Relaxed structures: V(110) on NaTaO3(120) (orthorhombic perovskite structure)

The metal film is strained to fit the substrate, and the learned potential PET-MAD placed it. DFT then relaxed the substrate's upper half and the film's two nearest planes, with the rest of the film rigid.

The interface (24 Na, 72 O, 24 Ta and 88 V atoms), relaxed in r2SCAN+rVV10:
208
Lattice="0 10.8696 0 -13.4578 0 0 0 0 28.4498" pbc="T T F"
O -7.505 2.394 5.5
O -7.505 7.829 5.5
O -0.742 2.778 5.554
O -0.742 8.213 5.554
Na -9.677 2.643 6.118
Na -9.677 8.078 6.118
Na -2.933 2.764 6.199
Na -2.933 8.198 6.199
O -9.87 4.863 6.743
O -9.87 10.298 6.743
O -3.122 0.544 6.775
O -3.122 5.979 6.775
O -5.266 4.085 6.869
O -5.266 9.519 6.869
Ta -13.196 2.761 7.011
Ta -6.6 2.755 6.979
Ta -13.196 8.196 7.011
Ta -6.6 8.19 6.979
O -11.685 1.618 7.057
O -11.685 7.053 7.057
O -12.685 4.512 7.476
O -12.685 9.947 7.476
O -5.806 1.216 7.7
O -5.806 6.651 7.7
Ta -10.954 5.404 8.044
Ta -4.253 5.406 8.034
Ta -10.954 10.839 8.044
Ta -4.253 10.84 8.034
Na -1.227 0.015 8.257
O -7.878 3.179 8.258
Na -1.227 5.45 8.257
O -7.878 8.614 8.258
O -0.876 2.279 8.396
O -0.876 7.713 8.396
Na -7.748 0.028 8.475
Na -7.748 5.463 8.475
O -3.192 3.898 8.657
O -3.192 9.332 8.657
O -9.702 1.158 8.953
O -9.702 6.592 8.953
O -10.445 3.878 9.247
O -10.445 9.313 9.247
O -3.39 1.219 9.373
O -3.39 6.654 9.373
O -5.603 4.974 9.793
O -5.603 10.409 9.793
O -12.241 0.422 9.888
O -12.241 5.857 9.888
Na -12.334 2.703 10.043
Ta -9.039 2.717 9.982
Ta -2.276 2.718 9.986
Na -12.334 8.138 10.043
Ta -9.039 8.152 9.982
Ta -2.276 8.153 9.986
Na -5.39 2.648 10.107
Na -5.39 8.083 10.107
O -1.087 4.294 10.298
O -1.087 9.729 10.298
O -7.465 1.577 10.545
O -7.465 7.011 10.545
O -8.177 4.308 10.774
O -8.146 9.707 10.783
O -1.166 1.555 11.059
O -1.152 6.984 11.056
Ta -13.375 0.024 11.343
O -3.45 3.18 11.347
Na -10.237 5.386 11.299
Ta -6.629 5.412 11.315
Ta -13.362 5.46 11.336
Na -10.22 10.828 11.254
Ta -6.621 10.86 11.333
Na -3.215 0.043 11.441
Na -3.271 5.483 11.416
O -3.417 8.575 11.456
O -9.943 2.282 11.598
O -9.991 7.724 11.551
O -12.222 3.963 11.957
O -5.202 1.172 12.117
O -12.282 9.405 12.058
O -5.235 6.603 12.212
O -5.926 3.85 12.309
O -12.339 1.289 12.497
O -12.314 6.742 12.546
O -5.888 9.308 12.472
Na -7.878 2.799 12.936
Na -7.926 8.15 12.942
O -7.658 0.434 13.03
Na -0.887 2.723 13.136
Ta -4.479 2.764 13.075
O -0.92 5.027 13.104
O -7.626 5.772 13.127
O -1.076 10.489 13.073
Ta -11.245 2.746 13.174
Ta -4.507 8.134 13.212
Ta -11.175 8.173 13.197
Na -0.865 8.173 13.156
O -9.96 9.733 13.378
O -10.041 4.265 13.49
O -2.953 1.658 13.613
O -3.57 4.427 13.645
O -2.871 7.176 13.695
Na -5.651 0.182 14.145
O -3.723 9.758 14.149
Na -5.649 5.335 14.202
O -9.95 7.035 14.24
Na -12.347 10.742 14.179
Na -12.351 5.385 14.265
Ta -8.942 0.092 14.438
Ta -2.224 5.524 14.426
Ta -2.262 0.125 14.545
O -10.25 1.514 14.459
Ta -8.894 5.456 14.514
O -12.399 3.139 14.639
O -5.369 2.651 14.753
O -12.085 8.53 14.882
O -5.211 7.696 15.041
O -0.776 6.669 15.423
O -8.164 3.812 15.489
O -7.291 0.52 15.621
O -0.521 0.528 15.581
V -4.025 9.201 16.235
V -12.141 3.3 16.518
V -6.545 7.993 16.548
V -13.214 8.061 16.52
V -10.365 1.255 16.622
V -7.873 2.14 16.641
V -5.243 3.186 16.587
V -10.849 9.216 16.575
V -1.144 2.111 16.7
V -4.619 6.269 16.728
V -8.946 7.195 16.686
V -2.249 7.32 16.7
V -9.748 4.112 16.822
V -2.934 4.256 16.821
V -7.193 5.018 16.82
V -0.497 5.248 16.781
V -8.426 10.092 16.796
V -5.903 0.075 16.906
V -12.586 0.247 16.921
V -3.511 1.277 16.908
V -1.563 10.136 16.913
V -11.316 6.078 16.953
V -4.42 7.663 18.625
V -8.129 0.762 18.748
V -12.359 1.746 18.715
V -5.658 1.716 18.693
V -9.967 2.692 18.71
V -3.208 2.742 18.734
V -7.477 3.669 18.725
V -0.767 3.692 18.711
V -11.793 4.699 18.727
V -5.034 4.744 18.701
V -9.298 5.687 18.714
V -2.592 5.72 18.701
V -6.85 6.662 18.658
V -0.135 6.685 18.701
V -11.139 7.688 18.67
V -8.703 8.596 18.683
V -1.978 8.613 18.712
V -12.953 9.587 18.706
V -6.273 9.566 18.689
V -10.509 10.6 18.701
V -3.793 10.571 18.694
V -1.358 0.772 18.763
V -12.685 0.25 20.707
V -5.956 0.25 20.707
V -10.238 1.238 20.707
V -3.509 1.238 20.707
V -7.791 2.226 20.707
V -1.063 2.226 20.707
V -12.074 3.214 20.707
V -5.345 3.214 20.707
V -9.627 4.202 20.707
V -2.898 4.202 20.707
V -7.18 5.191 20.707
V -0.451 5.191 20.707
V -11.462 6.179 20.707
V -4.733 6.179 20.707
V -9.015 7.167 20.707
V -2.286 7.167 20.707
V -13.297 8.155 20.707
V -6.568 8.155 20.707
V -10.85 9.143 20.707
V -4.121 9.143 20.707
V -8.403 10.131 20.707
V -1.674 10.131 20.707
V -8.097 0.744 22.812
V -1.369 0.744 22.812
V -12.379 1.732 22.812
V -5.651 1.732 22.812
V -9.933 2.72 22.812
V -3.204 2.72 22.812
V -7.486 3.708 22.812
V -0.757 3.708 22.812
V -11.768 4.696 22.812
V -5.039 4.696 22.812
V -9.321 5.685 22.812
V -2.592 5.685 22.812
V -6.874 6.673 22.812
V -0.145 6.673 22.812
V -11.156 7.661 22.812
V -4.427 7.661 22.812
V -8.709 8.649 22.812
V -1.98 8.649 22.812
V -12.991 9.637 22.812
V -6.262 9.637 22.812
V -10.544 10.625 22.812
V -3.815 10.625 22.812

The substrate's slab alone (24 Na, 72 O and 24 Ta atoms), relaxed in r2SCAN+rVV10:
120
Lattice="0 10.8696 0 -13.4578 0 0 0 0 28.4498" pbc="T T F"
O -7.505 2.394 5.5
O -7.505 7.829 5.5
O -0.742 2.778 5.554
O -0.742 8.213 5.554
Na -9.677 2.643 6.118
Na -9.677 8.078 6.118
Na -2.933 2.764 6.199
Na -2.933 8.198 6.199
O -9.87 4.863 6.743
O -9.87 10.298 6.743
O -3.122 0.544 6.775
O -3.122 5.979 6.775
O -5.266 4.085 6.869
O -5.266 9.519 6.869
Ta -13.196 2.761 7.011
Ta -6.6 2.755 6.979
Ta -13.196 8.196 7.011
Ta -6.6 8.19 6.979
O -11.685 1.618 7.057
O -11.685 7.053 7.057
O -12.685 4.512 7.476
O -12.685 9.947 7.476
O -5.806 1.216 7.7
O -5.806 6.651 7.7
Ta -10.954 5.404 8.044
Ta -4.253 5.406 8.034
Ta -10.954 10.839 8.044
Ta -4.253 10.84 8.034
Na -1.227 0.015 8.257
O -7.878 3.179 8.258
Na -1.227 5.45 8.257
O -7.878 8.614 8.258
O -0.876 2.279 8.396
O -0.876 7.713 8.396
Na -7.748 0.028 8.475
Na -7.748 5.463 8.475
O -3.192 3.898 8.657
O -3.192 9.332 8.657
O -9.702 1.158 8.953
O -9.702 6.592 8.953
O -10.445 3.878 9.247
O -10.445 9.313 9.247
O -3.39 1.219 9.373
O -3.39 6.654 9.373
O -5.603 4.974 9.793
O -5.603 10.409 9.793
O -12.241 0.422 9.888
O -12.241 5.857 9.888
Na -12.334 2.703 10.043
Ta -9.039 2.717 9.982
Ta -2.276 2.718 9.986
Na -12.334 8.138 10.043
Ta -9.039 8.152 9.982
Ta -2.276 8.153 9.986
Na -5.39 2.648 10.107
Na -5.39 8.083 10.107
O -1.087 4.294 10.298
O -1.087 9.729 10.298
O -7.465 1.577 10.545
O -7.465 7.011 10.545
O -8.152 4.287 10.796
O -8.152 9.722 10.799
O -1.105 1.555 11.019
O -1.104 6.99 11.018
Na -10.229 5.36 11.225
Na -10.23 10.793 11.225
Ta -13.341 0 11.331
Ta -6.574 0.001 11.337
Ta -13.341 5.434 11.331
Ta -6.575 5.436 11.336
Na -3.274 5.425 11.276
Na -3.272 10.86 11.278
O -3.371 3.146 11.43
O -3.373 8.582 11.429
O -10.01 2.256 11.526
O -10.013 7.69 11.524
O -12.245 3.926 11.938
O -12.247 9.361 11.939
O -5.163 1.158 12.072
O -5.165 6.595 12.068
O -5.915 3.874 12.365
O -5.917 9.31 12.371
O -12.411 1.173 12.658
O -12.412 6.606 12.66
Na -7.885 2.766 12.844
Na -7.889 8.199 12.846
O -1.277 4.997 12.931
O -1.273 10.437 12.937
O -7.714 0.477 13.069
Na -0.944 2.73 13.053
O -7.721 5.907 13.063
Na -0.941 8.168 13.055
Ta -11.37 2.698 13.281
Ta -4.666 2.686 13.275
Ta -11.37 8.131 13.28
Ta -4.664 8.117 13.273
O -9.864 4.013 13.57
O -9.862 9.449 13.561
O -2.929 7.232 13.844
O -2.933 1.8 13.855
Ta -2.425 0.044 14.312
Ta -9.019 0.068 14.325
O -3.936 4.339 14.257
Ta -9.017 5.5 14.328
Ta -2.424 5.479 14.308
O -3.933 9.77 14.253
O -10.3 1.446 14.455
O -12.513 3.245 14.541
O -10.298 6.88 14.452
O -12.512 8.679 14.543
O -5.749 2.153 14.577
O -5.74 7.576 14.579
Na -12.716 0.017 15.121
Na -12.714 5.455 15.127
Na -5.961 10.784 15.14
Na -5.947 5.353 15.197
O -1.435 0.051 15.778
O -8.13 5.085 15.803
O -1.432 5.484 15.774
O -8.135 10.507 15.795

The substrate's slab alone (24 Na, 72 O and 24 Ta atoms), relaxed in r2SCAN+rVV10:
120
Lattice="0 10.8696 0 -13.4578 0 0 0 0 28.4498" pbc="T T F"
O -7.505 2.394 5.5
O -7.505 7.829 5.5
O -0.742 2.778 5.554
O -0.742 8.213 5.554
Na -9.677 2.643 6.118
Na -9.677 8.078 6.118
Na -2.933 2.764 6.199
Na -2.933 8.198 6.199
O -9.87 4.863 6.743
O -9.87 10.298 6.743
O -3.122 0.544 6.775
O -3.122 5.979 6.775
O -5.266 4.085 6.869
O -5.266 9.519 6.869
Ta -13.196 2.761 7.011
Ta -6.6 2.755 6.979
Ta -13.196 8.196 7.011
Ta -6.6 8.19 6.979
O -11.685 1.618 7.057
O -11.685 7.053 7.057
O -12.685 4.512 7.476
O -12.685 9.947 7.476
O -5.806 1.216 7.7
O -5.806 6.651 7.7
Ta -10.954 5.404 8.044
Ta -4.253 5.406 8.034
Ta -10.954 10.839 8.044
Ta -4.253 10.84 8.034
Na -1.227 0.015 8.257
O -7.878 3.179 8.258
Na -1.227 5.45 8.257
O -7.878 8.614 8.258
O -0.876 2.279 8.396
O -0.876 7.713 8.396
Na -7.748 0.028 8.475
Na -7.748 5.463 8.475
O -3.192 3.898 8.657
O -3.192 9.332 8.657
O -9.702 1.158 8.953
O -9.702 6.592 8.953
O -10.445 3.878 9.247
O -10.445 9.313 9.247
O -3.39 1.219 9.373
O -3.39 6.654 9.373
O -5.603 4.974 9.793
O -5.603 10.409 9.793
O -12.241 0.422 9.888
O -12.241 5.857 9.888
Na -12.334 2.703 10.043
Ta -9.039 2.717 9.982
Ta -2.276 2.718 9.986
Na -12.334 8.138 10.043
Ta -9.039 8.152 9.982
Ta -2.276 8.153 9.986
Na -5.39 2.648 10.107
Na -5.39 8.083 10.107
O -1.087 4.294 10.298
O -1.087 9.729 10.298
O -7.465 1.577 10.545
O -7.465 7.011 10.545
O -8.15 4.285 10.798
O -8.15 9.72 10.798
O -1.111 1.549 11.015
O -1.111 6.984 11.015
Na -10.223 5.365 11.213
Na -10.223 10.8 11.213
Ta -6.574 0.001 11.337
Ta -13.34 5.434 11.332
Ta -6.574 5.435 11.337
Na -3.271 5.428 11.279
Ta -13.34 10.868 11.332
Na -3.271 10.863 11.279
O -3.373 3.147 11.429
O -3.373 8.582 11.429
O -10.014 2.254 11.523
O -10.014 7.689 11.523
O -12.225 3.939 11.944
O -12.225 9.374 11.944
O -5.169 1.164 12.07
O -5.169 6.599 12.07
O -5.91 3.881 12.374
O -5.91 9.316 12.374
O -12.432 1.192 12.65
O -12.432 6.627 12.65
Na -7.867 2.751 12.836
Na -7.867 8.186 12.836
O -1.271 4.989 12.932
O -1.271 10.424 12.932
O -7.738 0.469 13.06
Na -0.934 2.726 13.052
O -7.738 5.903 13.06
Na -0.934 8.161 13.052
Ta -11.362 2.692 13.284
Ta -4.658 2.686 13.275
Ta -11.362 8.127 13.284
Ta -4.658 8.121 13.275
O -9.816 3.945 13.612
O -9.816 9.38 13.612
O -2.927 1.787 13.837
O -2.927 7.222 13.837
Ta -9.017 0.043 14.336
Ta -2.413 0.041 14.311
O -3.922 4.33 14.266
Ta -9.017 5.478 14.336
Ta -2.413 5.475 14.311
O -3.922 9.765 14.266
O -10.349 1.375 14.447
O -10.349 6.81 14.447
O -12.493 3.259 14.545
O -12.493 8.694 14.545
O -5.737 2.145 14.579
O -5.737 7.58 14.579
Na -12.685 0.036 15.134
Na -12.685 5.471 15.134
Na -5.94 5.361 15.19
Na -5.94 10.796 15.19
O -1.413 0.066 15.772
O -8.114 5.114 15.812
O -1.413 5.5 15.772
O -8.114 10.549 15.812

The strained film alone (88 V atoms), relaxed in r2SCAN+rVV10:
88
Lattice="0 10.8696 0 -13.4578 0 0 0 0 28.4498" pbc="T T F"
V -11.263 0.983 18.43
V -4.534 0.983 18.43
V -8.816 1.971 18.43
V -2.088 1.971 18.43
V -13.098 2.959 18.43
V -6.37 2.959 18.43
V -10.652 3.947 18.43
V -3.923 3.947 18.43
V -8.205 4.935 18.43
V -1.476 4.935 18.43
V -12.487 5.923 18.43
V -5.758 5.923 18.43
V -10.04 6.911 18.43
V -3.311 6.911 18.43
V -7.593 7.9 18.43
V -0.864 7.9 18.43
V -11.875 8.888 18.43
V -5.146 8.888 18.43
V -9.428 9.876 18.43
V -2.699 9.876 18.43
V -6.981 10.864 18.43
V -0.252 10.864 18.43
V -9.123 0.488 20.309
V -2.394 0.488 20.309
V -13.405 1.477 20.309
V -6.676 1.477 20.309
V -10.958 2.465 20.309
V -4.229 2.465 20.309
V -8.511 3.453 20.309
V -1.782 3.453 20.309
V -12.793 4.441 20.309
V -6.064 4.441 20.309
V -10.346 5.429 20.309
V -3.617 5.429 20.309
V -7.899 6.417 20.309
V -1.171 6.417 20.309
V -12.182 7.406 20.309
V -5.453 7.406 20.309
V -9.735 8.394 20.309
V -3.006 8.394 20.309
V -7.288 9.382 20.309
V -0.559 9.382 20.309
V -11.57 10.37 20.309
V -4.841 10.37 20.309
V -11.263 0.983 22.316
V -4.534 0.983 22.316
V -8.816 1.971 22.316
V -2.087 1.971 22.316
V -13.098 2.959 22.316
V -6.369 2.959 22.316
V -10.651 3.948 22.316
V -3.922 3.948 22.316
V -8.204 4.936 22.316
V -1.475 4.936 22.316
V -12.486 5.924 22.316
V -5.758 5.924 22.316
V -10.04 6.912 22.316
V -3.311 6.912 22.316
V -7.593 7.9 22.316
V -0.864 7.9 22.316
V -11.875 8.888 22.316
V -5.146 8.888 22.316
V -9.428 9.876 22.316
V -2.699 9.876 22.316
V -6.981 10.865 22.316
V -0.252 10.865 22.316
V -9.122 0.489 24.42
V -2.393 0.489 24.42
V -13.404 1.477 24.42
V -6.675 1.477 24.42
V -10.957 2.465 24.42
V -4.228 2.465 24.42
V -8.51 3.454 24.42
V -1.781 3.454 24.42
V -12.792 4.442 24.42
V -6.063 4.442 24.42
V -10.345 5.43 24.42
V -3.617 5.43 24.42
V -7.899 6.418 24.42
V -1.17 6.418 24.42
V -12.181 7.406 24.42
V -5.452 7.406 24.42
V -9.734 8.394 24.42
V -3.005 8.394 24.42
V -7.287 9.382 24.42
V -0.558 9.382 24.42
V -11.569 10.37 24.42
V -4.84 10.37 24.42
